Relaxed crystal structures

La5FeGe3 (P63/mcm), relaxed in r2SCAN:
{"group": "P6_3/mcm", "cell": {"a": 9.143, "c": 7.07}, "sites": [["La", "4d", "1/3", "2/3", 0], ["La", "6g", 0.2573, 0, 0.25], ["Ge", "6g", 0.61, 0, 0.25], ["Fe", "2b", 0, 0, 0]]}

FeGeN2 (Pna21), relaxed in r2SCAN:
{"group": "Pna2_1", "cell": {"a": 5.392, "b": 6.528, "c": 5.191}, "sites": [["Fe", "4a", 0.0789, 0.6222, 0], ["Ge", "4a", 0.0773, 0.1241, 0.0031], ["N", "4a", 0.0626, 0.1099, 0.3629], ["N", "4a", 0.0929, 0.6414, 0.3977]]}

Fe3GeN4 (Pmn21), relaxed in r2SCAN:
{"group": "Pmn2_1", "cell": {"a": 6.392, "b": 5.435, "c": 5.182}, "sites": [["Ge", "2a", 0, 0.8521, 0], ["Fe", "2a", 0, 0.1871, 0.5093], ["Fe", "4b", 0.2676, 0.345, 0.0074], ["N", "2a", 0, 0.8506, 0.3601], ["N", "2a", 0, 0.1727, 0.8771], ["N", "4b", 0.2682, 0.3177, 0.3758]]}

Fe4GeN5 (P1), relaxed in r2SCAN:
{"group": "P1", "cell": {"a": 5.171, "b": 5.482, "c": 8.357, "alpha": 108.46, "beta": 90.2, "gamma": 90.01}, "sites": [["Fe", "1a", 0, 0, 0], ["Fe", "1a", 0.0032, 0.6118, 0.2133], ["Fe", "1a", 0.0084, 0.7938, 0.5777], ["Fe", "1a", 0.012, 0.1626, 0.3958], ["Fe", "1a", 0.4957, 0.9232, 0.1985], ["Fe", "1a", 0.503, 0.1261, 0.5932], ["Fe", "1a", 0.508, 0.3259, 0.0015], ["Fe", "1a", 0.5122, 0.5199, 0.3892], ["Ge", "1a", 0.4939, 0.7254, 0.7945], ["Ge", "1a", 0.9927, 0.4026, 0.8014], ["N", "1a", 0.3595, 0.4059, 0.7948], ["N", "1a", 0.374, 0.9768, 0.9842], ["N", "1a", 0.3774, 0.7893, 0.6017], ["N", "1a", 0.3791, 0.5846, 0.2009], ["N", "1a", 0.381, 0.1878, 0.3955], ["N", "1a", 0.8584, 0.7183, 0.7951], ["N", "1a", 0.867, 0.5059, 0.3982], ["N", "1a", 0.8712, 0.1463, 0.6138], ["N", "1a", 0.874, 0.933, 0.1873], ["N", "1a", 0.8868, 0.3348, 0.9941]]}

Fe4GeN5 (I-4), relaxed in r2SCAN:
{"group": "I-4", "cell": {"a": 7.067, "c": 4.461}, "sites": [["Ge", "2a", 0, 0, 0], ["Fe", "8g", 0.1959, 0.4014, -0.0028], ["N", "2c", 0, 0.5, 0.25], ["N", "8g", 0.1924, 0.9027, 0.2408]]}

Mn2Fe2GeN5 (C2), relaxed in r2SCAN:
{"group": "C2", "cell": {"a": 9.892, "b": 4.461, "c": 7.05, "beta": 133.84}, "sites": [["Ge", "2a", 0, 0, 0], ["Fe", "4c", 0.1956, -0.0106, 0.7911], ["Mn", "4c", 0.4063, 0.0028, 0.5996], ["N", "2b", 0, 0.2403, 0.5], ["N", "4c", 0.187, 0.2395, 0.2882], ["N", "4c", 0.8966, 0.758, 0.0871]]}

Fe2Ga2GeN5 (C2), relaxed in r2SCAN:
{"group": "C2", "cell": {"a": 10.252, "b": 4.49, "c": 7.019, "beta": 135.3}, "sites": [["Ge", "2a", 0, 0, 0], ["Fe", "4c", 0.1992, 0.0085, 0.8052], ["Ga", "4c", 0.3984, -0.0028, 0.5977], ["N", "2b", 0, 0.2586, 0.5], ["N", "4c", 0.1925, 0.2399, 0.2905], ["N", "4c", 0.9105, 0.7599, 0.1039]]}

Fe2GeN3 (Cc), relaxed in r2SCAN:
{"group": "Cc", "cell": {"a": 5.539, "b": 9.577, "c": 5.356, "beta": 108.41}, "sites": [["Ge", "4a", 0, 0.0793, 0], ["Fe", "4a", -0.0003, 0.4161, 0.0308], ["Fe", "4a", 0.0088, 0.7346, -0.0022], ["N", "4a", 0.3521, 0.0804, 0.1274], ["N", "4a", 0.3821, 0.4202, 0.1314], ["N", "4a", 0.371, 0.7357, 0.113]]}

Fe2GeN3 (C2221), relaxed in r2SCAN:
{"group": "C222_1", "cell": {"a": 4.665, "b": 13.098, "c": 4.404}, "sites": [["Ge", "4b", 0, 0.0832, 0.25], ["Fe", "4b", 0, 0.4162, 0.25], ["Fe", "4b", 0, 0.7452, 0.25], ["N", "4a", 0.2252, 0, 0], ["N", "8c", 0.2355, 0.1648, 0.4862]]}
